Relaxed surfaces of GaAlP2S8 (P222)

Miller indices refer to the conventional cell with roughly a = 5.7 Å, b = 5.8 Å, c = 11.5 Å. A slab's termination, or an adsorbate's site, needn't be the most stable one. Unless it was free, the lattice is the bulk crystal's, which may come from another functional.

A (001) slab (1 Al, 1 Ga, 2 P and 8 S atoms), relaxed in r2SCAN+rVV10 with the first 6 atoms held:
12
Lattice="5.6488 0 0 0 5.7276 0 0 0 20.8235" pbc="T T F"
S 4.391 1.154 5.697
S 1.258 4.574 5.697
P 0 0 6.84
Al 2.824 0 6.828
S 1.272 1.175 7.96
S 4.377 4.553 7.96
S 4.449 1.609 10.453
S 1.2 4.118 10.453
Ga 0 0 11.524
P 0 2.864 11.575
S 1.141 1.578 12.7
S 4.508 4.149 12.7

A (001) slab with CO added as an adsorbate (2 Al, 1 C, 2 Ga, 1 O, 4 P and 16 S atoms), relaxed in r2SCAN+rVV10 with the first 12 atoms held:
26
Lattice="5.6488 5.7276 0 -5.6488 5.7276 0 0 0 20.8235" pbc="T T F"
S 1.145 1.585 5.662
S -1.145 4.142 5.662
S 1.145 7.313 5.662
S -1.145 9.87 5.662
Ga 0 0 6.821
P 0 2.864 6.793
Ga 0 5.728 6.821
P 0 8.591 6.793
S -1.202 1.593 7.903
S 1.202 4.135 7.903
S -1.202 7.321 7.903
S 1.202 9.862 7.903
S -1.323 4.581 10.357
S 4.344 4.554 10.355
S -4.399 6.885 10.422
S 1.266 6.878 10.393
P -0.024 5.706 11.494
Al 2.797 5.686 11.527
P -0.024 11.414 11.507
Al -2.852 5.717 11.559
S -4.421 4.491 12.616
S 1.219 4.511 12.614
S -1.262 6.841 12.681
S 4.366 6.811 12.685
C 1.663 1.695 14.524
O 1.209 1.679 15.555
